Relaxed structures from a DFT study of the reaction SiHCl3(g) + H* → SiHCl2* + HCl(g) (exchange with a surface group; the two bonds swap partners) at a surface Si atom on H-covered Si(001)-2×1

They can include metastable forms and reference structures, such as a clean host or a free molecule. Learned potentials proposed many of the starting structures, and made any amorphous part.

A slab (Cl3H49Si113), relaxed in r2SCAN+rVV10 with the first 64 atoms held:
165
Lattice="15.3748 0 0 0 15.3748 0 0 0 27.5" pbc="T T F"
H 1.922 0.789 6
H 5.766 0.789 6
H 9.609 0.789 6
H 13.453 0.789 6
H 1.922 3.055 6
H 5.766 3.055 6
H 9.609 3.055 6
H 13.453 3.055 6
H 1.922 4.633 6
H 5.766 4.633 6
H 9.609 4.633 6
H 13.453 4.633 6
H 1.922 6.899 6
H 5.766 6.899 6
H 9.609 6.899 6
H 13.453 6.899 6
H 1.922 8.476 6
H 5.766 8.476 6
H 9.609 8.476 6
H 13.453 8.476 6
H 1.922 10.742 6
H 5.766 10.742 6
H 9.609 10.742 6
H 13.453 10.742 6
H 1.922 12.32 6
H 5.766 12.32 6
H 9.609 12.32 6
H 13.453 12.32 6
H 1.922 14.586 6
H 5.766 14.586 6
H 9.609 14.586 6
H 13.453 14.586 6
Si 1.922 1.922 6.968
Si 5.766 1.922 6.968
Si 9.609 1.922 6.968
Si 13.453 1.922 6.968
Si 1.922 5.766 6.968
Si 5.766 5.766 6.968
Si 9.609 5.766 6.968
Si 13.453 5.766 6.968
Si 1.922 9.609 6.968
Si 5.766 9.609 6.968
Si 9.609 9.609 6.968
Si 13.453 9.609 6.968
Si 1.922 13.453 6.968
Si 5.766 13.453 6.968
Si 9.609 13.453 6.968
Si 13.453 13.453 6.968
Si 0 1.922 8.327
Si 3.844 1.922 8.327
Si 7.687 1.922 8.327
Si 11.531 1.922 8.327
Si 0 5.766 8.327
Si 3.844 5.766 8.327
Si 7.687 5.766 8.327
Si 11.531 5.766 8.327
Si 0 9.609 8.327
Si 3.844 9.609 8.327
Si 7.687 9.609 8.327
Si 11.531 9.609 8.327
Si 0 13.453 8.327
Si 3.844 13.453 8.327
Si 7.687 13.453 8.327
Si 11.531 13.453 8.327
Si 3.877 0 9.684
Si 7.654 0 9.684
Si 11.564 0 9.684
Si 15.342 0 9.684
Si 3.877 3.844 9.684
Si 7.654 3.844 9.684
Si 11.563 3.843 9.683
Si 15.343 3.843 9.683
Si 3.877 7.687 9.685
Si 7.654 7.687 9.685
Si 11.563 7.687 9.684
Si 15.343 7.687 9.684
Si 3.877 11.531 9.684
Si 7.654 11.531 9.684
Si 11.563 11.532 9.682
Si 15.342 11.532 9.682
Si 1.922 -0.001 10.958
Si 9.609 0 10.958
Si 1.922 3.843 10.958
Si 9.609 3.843 10.958
Si 1.922 7.687 10.959
Si 9.609 7.687 10.959
Si 1.922 11.532 10.957
Si 9.609 11.532 10.957
Si 5.766 -0.001 11.126
Si 13.453 0 11.126
Si 5.766 3.845 11.128
Si 13.453 3.841 11.122
Si 5.766 7.687 11.128
Si 13.453 7.687 11.124
Si 5.766 11.53 11.128
Si 13.453 11.534 11.121
Si 1.921 1.922 12.273
Si 9.61 1.922 12.274
Si 1.922 5.764 12.275
Si 9.609 5.764 12.275
Si 1.921 9.611 12.272
Si 9.61 9.611 12.273
Si 1.922 13.453 12.275
Si 9.609 13.453 12.275
Si 5.766 1.922 12.527
Si 13.453 1.922 12.528
Si 5.766 5.768 12.533
Si 13.453 5.761 12.521
Si 5.766 9.608 12.53
Si 13.453 9.614 12.52
Si 5.766 13.452 12.529
Si 13.453 13.453 12.527
Si 0.11 1.922 13.768
Si 3.734 1.921 13.766
Si 7.797 1.921 13.766
Si 11.421 1.922 13.768
Si 0.105 5.76 13.763
Si 3.733 5.765 13.773
Si 7.798 5.765 13.773
Si 11.426 5.761 13.763
Si 0.105 9.614 13.761
Si 3.732 9.612 13.768
Si 7.799 9.611 13.769
Si 11.426 9.614 13.761
Si 0.109 13.453 13.768
Si 3.734 13.452 13.77
Si 7.797 13.452 13.769
Si 11.422 13.453 13.768
Si 0.718 0 14.987
Si 3.126 0 14.988
Si 8.405 0 14.988
Si 10.814 0 14.987
Si 0.718 3.844 14.989
Si 3.126 3.84 14.99
Si 8.405 3.841 14.99
Si 10.814 3.844 14.989
Si 0.698 7.688 14.975
Si 3.1 7.69 14.975
Si 8.431 7.69 14.975
Si 10.833 7.688 14.976
Si 0.716 11.531 14.988
Si 3.125 11.531 14.991
Si 8.406 11.531 14.991
Si 10.815 11.531 14.988
H 0.182 0 16.381
H 3.662 0.002 16.381
H 7.87 0.001 16.381
H 11.349 0 16.381
H 0.181 3.845 16.382
H 3.666 3.833 16.381
H 7.865 3.833 16.382
H 11.35 3.846 16.382
H 0.171 7.688 16.372
H 3.592 7.705 16.381
H 7.939 7.703 16.381
H 11.361 7.689 16.372
H 0.178 11.528 16.38
H 3.661 11.529 16.385
H 7.871 11.529 16.385
H 11.353 11.529 16.38
H 5.765 6.206 16.596
Si 5.762 6.581 18.016
Cl 5.766 8.605 18.216
Cl 4.102 5.824 18.908
Cl 7.415 5.817 18.915

A slab (Cl3H49Si113), relaxed in r2SCAN+rVV10 with the first 64 atoms held:
165
Lattice="15.3748 0 0 0 15.3748 0 0 0 27.5" pbc="T T F"
H 1.922 0.789 6
H 5.766 0.789 6
H 9.609 0.789 6
H 13.453 0.789 6
H 1.922 3.055 6
H 5.766 3.055 6
H 9.609 3.055 6
H 13.453 3.055 6
H 1.922 4.633 6
H 5.766 4.633 6
H 9.609 4.633 6
H 13.453 4.633 6
H 1.922 6.899 6
H 5.766 6.899 6
H 9.609 6.899 6
H 13.453 6.899 6
H 1.922 8.476 6
H 5.766 8.476 6
H 9.609 8.476 6
H 13.453 8.476 6
H 1.922 10.742 6
H 5.766 10.742 6
H 9.609 10.742 6
H 13.453 10.742 6
H 1.922 12.32 6
H 5.766 12.32 6
H 9.609 12.32 6
H 13.453 12.32 6
H 1.922 14.586 6
H 5.766 14.586 6
H 9.609 14.586 6
H 13.453 14.586 6
Si 1.922 1.922 6.968
Si 5.766 1.922 6.968
Si 9.609 1.922 6.968
Si 13.453 1.922 6.968
Si 1.922 5.766 6.968
Si 5.766 5.766 6.968
Si 9.609 5.766 6.968
Si 13.453 5.766 6.968
Si 1.922 9.609 6.968
Si 5.766 9.609 6.968
Si 9.609 9.609 6.968
Si 13.453 9.609 6.968
Si 1.922 13.453 6.968
Si 5.766 13.453 6.968
Si 9.609 13.453 6.968
Si 13.453 13.453 6.968
Si 0 1.922 8.327
Si 3.844 1.922 8.327
Si 7.687 1.922 8.327
Si 11.531 1.922 8.327
Si 0 5.766 8.327
Si 3.844 5.766 8.327
Si 7.687 5.766 8.327
Si 11.531 5.766 8.327
Si 0 9.609 8.327
Si 3.844 9.609 8.327
Si 7.687 9.609 8.327
Si 11.531 9.609 8.327
Si 0 13.453 8.327
Si 3.844 13.453 8.327
Si 7.687 13.453 8.327
Si 11.531 13.453 8.327
Si 3.876 -0.001 9.683
Si 7.654 0 9.683
Si 11.566 -0.001 9.682
Si 15.342 0 9.684
Si 3.876 3.844 9.684
Si 7.654 3.844 9.685
Si 11.563 3.845 9.685
Si 15.341 3.844 9.685
Si 3.876 7.687 9.684
Si 7.654 7.687 9.685
Si 11.563 7.686 9.685
Si 15.341 7.687 9.685
Si 3.876 11.532 9.683
Si 7.654 11.531 9.683
Si 11.566 11.532 9.682
Si 15.342 11.531 9.684
Si 1.922 0 10.959
Si 1.921 3.844 10.959
Si 9.608 3.846 10.961
Si 1.921 7.687 10.959
Si 9.608 7.685 10.961
Si 1.922 11.531 10.959
Si 9.611 11.534 10.953
Si 9.611 15.372 10.954
Si 13.454 0 11.126
Si 5.765 3.845 11.126
Si 13.452 3.845 11.128
Si 5.765 7.686 11.126
Si 13.452 7.686 11.128
Si 5.764 11.533 11.123
Si 13.454 11.531 11.126
Si 5.764 15.373 11.123
Si 1.922 1.922 12.275
Si 9.613 1.918 12.267
Si 1.921 5.765 12.275
Si 9.603 5.765 12.285
Si 1.922 9.609 12.275
Si 9.614 9.613 12.266
Si 1.922 13.453 12.274
Si 9.61 13.453 12.273
Si 5.762 1.92 12.522
Si 13.454 1.922 12.528
Si 5.765 5.765 12.532
Si 13.45 5.766 12.533
Si 5.762 9.611 12.522
Si 13.455 9.609 12.528
Si 5.765 13.453 12.527
Si 13.453 13.453 12.528
Si 7.797 9.619 13.75
Si 0.11 1.922 13.769
Si 3.735 1.922 13.769
Si 7.797 1.913 13.751
Si 11.422 1.919 13.765
Si 0.109 5.765 13.771
Si 3.733 5.765 13.769
Si 7.79 5.765 13.785
Si 11.418 5.766 13.776
Si 0.11 9.609 13.769
Si 3.735 9.609 13.769
Si 11.422 9.612 13.765
Si 0.11 13.453 13.768
Si 3.735 13.453 13.767
Si 7.797 13.453 13.766
Si 11.422 13.453 13.768
Si 0.719 0 14.988
Si 3.127 0 14.988
Si 8.404 0 14.984
Si 10.812 0 14.987
Si 0.719 3.843 14.989
Si 3.128 3.844 14.99
Si 8.402 3.824 14.978
Si 10.811 3.837 14.989
Si 0.719 7.688 14.989
Si 3.128 7.687 14.99
Si 8.401 7.707 14.977
Si 10.81 7.694 14.989
Si 0.718 11.531 14.988
Si 3.127 11.531 14.988
Si 8.404 11.531 14.984
Si 10.812 11.531 14.987
H 0.183 -0.001 16.381
H 3.663 0 16.381
H 7.864 0.008 16.376
H 11.347 0.002 16.381
H 0.182 3.842 16.383
H 3.665 3.844 16.383
H 7.857 3.773 16.367
H 11.339 3.832 16.386
H 0.183 7.688 16.383
H 3.665 7.687 16.383
H 11.339 7.7 16.386
H 7.855 7.758 16.365
H 0.183 11.531 16.381
H 3.663 11.532 16.381
H 7.864 11.523 16.376
H 11.347 11.53 16.381
H 9.37 5.766 17.152
Cl 6.807 5.768 18.485
Si 8.838 5.789 18.519
Cl 9.484 7.477 19.443
Cl 9.515 4.151 19.509

A slab (Cl3H49Si113), relaxed in r2SCAN+rVV10 with the first 64 atoms held:
165
Lattice="15.3748 0 0 0 15.3748 0 0 0 27.5" pbc="T T F"
H 1.922 0.789 6
H 5.766 0.789 6
H 9.609 0.789 6
H 13.453 0.789 6
H 1.922 3.055 6
H 5.766 3.055 6
H 9.609 3.055 6
H 13.453 3.055 6
H 1.922 4.633 6
H 5.766 4.633 6
H 9.609 4.633 6
H 13.453 4.633 6
H 1.922 6.899 6
H 5.766 6.899 6
H 9.609 6.899 6
H 13.453 6.899 6
H 1.922 8.476 6
H 5.766 8.476 6
H 9.609 8.476 6
H 13.453 8.476 6
H 1.922 10.742 6
H 5.766 10.742 6
H 9.609 10.742 6
H 13.453 10.742 6
H 1.922 12.32 6
H 5.766 12.32 6
H 9.609 12.32 6
H 13.453 12.32 6
H 1.922 14.586 6
H 5.766 14.586 6
H 9.609 14.586 6
H 13.453 14.586 6
Si 1.922 1.922 6.968
Si 5.766 1.922 6.968
Si 9.609 1.922 6.968
Si 13.453 1.922 6.968
Si 1.922 5.766 6.968
Si 5.766 5.766 6.968
Si 9.609 5.766 6.968
Si 13.453 5.766 6.968
Si 1.922 9.609 6.968
Si 5.766 9.609 6.968
Si 9.609 9.609 6.968
Si 13.453 9.609 6.968
Si 1.922 13.453 6.968
Si 5.766 13.453 6.968
Si 9.609 13.453 6.968
Si 13.453 13.453 6.968
Si 0 1.922 8.327
Si 3.844 1.922 8.327
Si 7.687 1.922 8.327
Si 11.531 1.922 8.327
Si 0 5.766 8.327
Si 3.844 5.766 8.327
Si 7.687 5.766 8.327
Si 11.531 5.766 8.327
Si 0 9.609 8.327
Si 3.844 9.609 8.327
Si 7.687 9.609 8.327
Si 11.531 9.609 8.327
Si 0 13.453 8.327
Si 3.844 13.453 8.327
Si 7.687 13.453 8.327
Si 11.531 13.453 8.327
Si 3.876 0 9.683
Si 7.655 0 9.684
Si 11.565 0.001 9.683
Si 15.342 0 9.684
Si 3.876 3.843 9.683
Si 7.654 3.843 9.683
Si 11.566 3.843 9.682
Si 15.342 3.844 9.684
Si 3.877 7.688 9.684
Si 7.654 7.688 9.685
Si 11.563 7.688 9.685
Si 15.342 7.688 9.685
Si 3.877 11.531 9.684
Si 7.654 11.531 9.685
Si 11.563 11.53 9.685
Si 15.342 11.531 9.685
Si 1.922 0 10.958
Si 9.611 0.002 10.956
Si 1.922 3.843 10.958
Si 9.611 3.841 10.954
Si 1.922 7.688 10.959
Si 9.609 7.69 10.96
Si 1.922 11.53 10.959
Si 9.609 11.529 10.96
Si 5.765 0.001 11.124
Si 13.453 0 11.125
Si 5.764 3.843 11.124
Si 13.453 3.843 11.125
Si 5.765 7.689 11.127
Si 13.452 7.688 11.126
Si 5.765 11.53 11.127
Si 13.452 11.53 11.126
Si 1.922 1.922 12.273
Si 9.609 1.922 12.274
Si 1.922 5.765 12.274
Si 9.614 5.763 12.266
Si 1.923 9.609 12.278
Si 9.604 9.61 12.282
Si 1.922 13.453 12.273
Si 9.613 13.455 12.269
Si 5.766 1.922 12.527
Si 13.453 1.922 12.527
Si 5.764 5.764 12.523
Si 13.453 5.765 12.527
Si 5.765 9.61 12.533
Si 13.451 9.609 12.529
Si 5.765 13.454 12.524
Si 13.453 13.453 12.527
Si 0.109 1.922 13.767
Si 3.734 1.922 13.767
Si 7.796 1.923 13.768
Si 11.421 1.922 13.768
Si 0.109 5.765 13.767
Si 3.735 5.765 13.767
Si 7.799 5.761 13.751
Si 11.422 5.765 13.765
Si 0.108 9.608 13.769
Si 3.735 9.608 13.775
Si 7.792 9.611 13.781
Si 11.42 9.609 13.773
Si 0.109 13.453 13.766
Si 3.735 13.453 13.766
Si 7.799 13.456 13.756
Si 11.422 13.453 13.766
Si 0.718 0 14.986
Si 3.126 0 14.986
Si 8.404 -0.001 14.983
Si 10.813 0 14.986
Si 0.718 3.843 14.986
Si 3.126 3.843 14.986
Si 8.404 3.848 14.984
Si 10.812 3.845 14.986
Si 0.717 7.686 14.987
Si 3.125 7.683 14.991
Si 8.404 7.675 14.975
Si 10.811 7.684 14.988
Si 0.716 11.532 14.986
Si 3.124 11.534 14.988
Si 8.404 11.543 14.986
Si 10.812 11.534 14.99
H 0.182 -0.001 16.38
H 3.661 0 16.38
H 11.346 -0.001 16.38
H 0.182 3.843 16.38
H 3.661 3.843 16.38
H 11.347 3.847 16.38
H 7.866 3.86 16.377
H 7.858 7.625 16.359
H 0.181 7.684 16.381
H 3.655 7.674 16.386
H 11.345 7.679 16.383
H 0.181 11.533 16.381
H 3.652 11.544 16.385
H 11.346 11.539 16.385
H 7.866 11.583 16.374
H 7.868 15.368 16.377
Cl 5.859 9.645 17.736
Cl 9.1 9.562 18.494
Si 7.234 9.034 19.103
Cl 7.127 7.019 19.325
H 6.949 9.675 20.392

A slab (Cl2H48Si113), relaxed in r2SCAN+rVV10 with the first 64 atoms held:
163
Lattice="15.3748 0 0 0 15.3748 0 0 0 27.5" pbc="T T F"
H 1.922 0.789 6
H 5.766 0.789 6
H 9.609 0.789 6
H 13.453 0.789 6
H 1.922 3.055 6
H 5.766 3.055 6
H 9.609 3.055 6
H 13.453 3.055 6
H 1.922 4.633 6
H 5.766 4.633 6
H 9.609 4.633 6
H 13.453 4.633 6
H 1.922 6.899 6
H 5.766 6.899 6
H 9.609 6.899 6
H 13.453 6.899 6
H 1.922 8.476 6
H 5.766 8.476 6
H 9.609 8.476 6
H 13.453 8.476 6
H 1.922 10.742 6
H 5.766 10.742 6
H 9.609 10.742 6
H 13.453 10.742 6
H 1.922 12.32 6
H 5.766 12.32 6
H 9.609 12.32 6
H 13.453 12.32 6
H 1.922 14.586 6
H 5.766 14.586 6
H 9.609 14.586 6
H 13.453 14.586 6
Si 1.922 1.922 6.968
Si 5.766 1.922 6.968
Si 9.609 1.922 6.968
Si 13.453 1.922 6.968
Si 1.922 5.766 6.968
Si 5.766 5.766 6.968
Si 9.609 5.766 6.968
Si 13.453 5.766 6.968
Si 1.922 9.609 6.968
Si 5.766 9.609 6.968
Si 9.609 9.609 6.968
Si 13.453 9.609 6.968
Si 1.922 13.453 6.968
Si 5.766 13.453 6.968
Si 9.609 13.453 6.968
Si 13.453 13.453 6.968
Si 0 1.922 8.327
Si 3.844 1.922 8.327
Si 7.687 1.922 8.327
Si 11.531 1.922 8.327
Si 0 5.766 8.327
Si 3.844 5.766 8.327
Si 7.687 5.766 8.327
Si 11.531 5.766 8.327
Si 0 9.609 8.327
Si 3.844 9.609 8.327
Si 7.687 9.609 8.327
Si 11.531 9.609 8.327
Si 0 13.453 8.327
Si 3.844 13.453 8.327
Si 7.687 13.453 8.327
Si 11.531 13.453 8.327
Si 3.877 0 9.684
Si 7.654 0 9.685
Si 11.565 -0.001 9.683
Si 15.343 0 9.684
Si 3.878 3.844 9.685
Si 7.654 3.844 9.686
Si 11.567 3.842 9.68
Si 15.346 3.844 9.684
Si 3.877 7.687 9.686
Si 7.653 7.687 9.686
Si 11.562 7.688 9.684
Si 15.343 7.687 9.684
Si 3.877 11.531 9.685
Si 7.651 11.531 9.684
Si 11.56 11.531 9.683
Si 15.342 11.533 9.681
Si 1.923 0.003 10.959
Si 1.925 3.847 10.961
Si 9.613 3.837 10.953
Si 1.922 7.687 10.96
Si 9.607 7.684 10.961
Si 1.92 11.535 10.955
Si 9.604 11.529 10.958
Si 9.61 15.372 10.957
Si 5.765 0.001 11.127
Si 13.453 0.001 11.125
Si 5.765 3.848 11.132
Si 13.455 3.84 11.12
Si 5.765 7.685 11.131
Si 13.452 7.686 11.123
Si 5.765 11.53 11.13
Si 13.452 11.537 11.118
Si 1.924 1.925 12.276
Si 9.613 1.918 12.271
Si 1.929 5.768 12.282
Si 9.616 5.756 12.269
Si 1.916 9.614 12.269
Si 9.602 9.607 12.276
Si 1.921 13.455 12.274
Si 9.608 13.451 12.274
Si 5.765 1.923 12.53
Si 13.455 1.922 12.526
Si 5.763 5.769 12.542
Si 13.455 5.76 12.518
Si 5.758 9.606 12.534
Si 13.452 9.616 12.512
Si 5.764 13.453 12.53
Si 13.453 13.454 12.525
Si 0.11 1.924 13.767
Si 3.735 1.927 13.772
Si 7.8 1.92 13.762
Si 11.425 1.923 13.767
Si 7.808 5.749 13.764
Si 0.105 5.763 13.761
Si 3.733 5.776 13.792
Si 11.429 5.754 13.762
Si 0.099 9.617 13.757
Si 3.722 9.613 13.768
Si 7.79 9.613 13.781
Si 11.425 9.618 13.753
Si 0.108 13.456 13.766
Si 3.732 13.456 13.769
Si 7.796 13.453 13.768
Si 11.422 13.454 13.766
Si 0.716 0.003 14.987
Si 3.125 0.003 14.989
Si 8.407 0.001 14.986
Si 10.815 0.001 14.986
Si 0.715 3.846 14.989
Si 3.125 3.846 14.998
Si 8.411 3.831 14.995
Si 10.818 3.84 14.995
Si 0.689 7.693 14.972
Si 3.089 7.702 14.992
Si 8.444 7.677 14.965
Si 10.85 7.691 14.967
Si 0.711 11.533 14.985
Si 3.12 11.534 14.988
Si 8.409 11.535 14.995
Si 10.818 11.532 14.986
H 0.18 0.002 16.38
H 3.659 0 16.383
H 7.871 0.002 16.379
H 0.174 3.846 16.38
H 3.654 3.838 16.393
H 7.867 3.809 16.382
H 11.361 3.839 16.385
H 0.151 7.695 16.365
H 3.567 7.742 16.4
H 11.382 7.705 16.36
H 0.173 11.53 16.377
H 3.655 11.53 16.382
H 7.877 11.54 16.39
H 11.357 11.526 16.378
H 11.351 15.373 16.38
Cl 5.957 6.313 17.158
Si 7.709 7.398 17.164
H 7.453 8.616 17.963
Cl 9.115 6.293 18.187
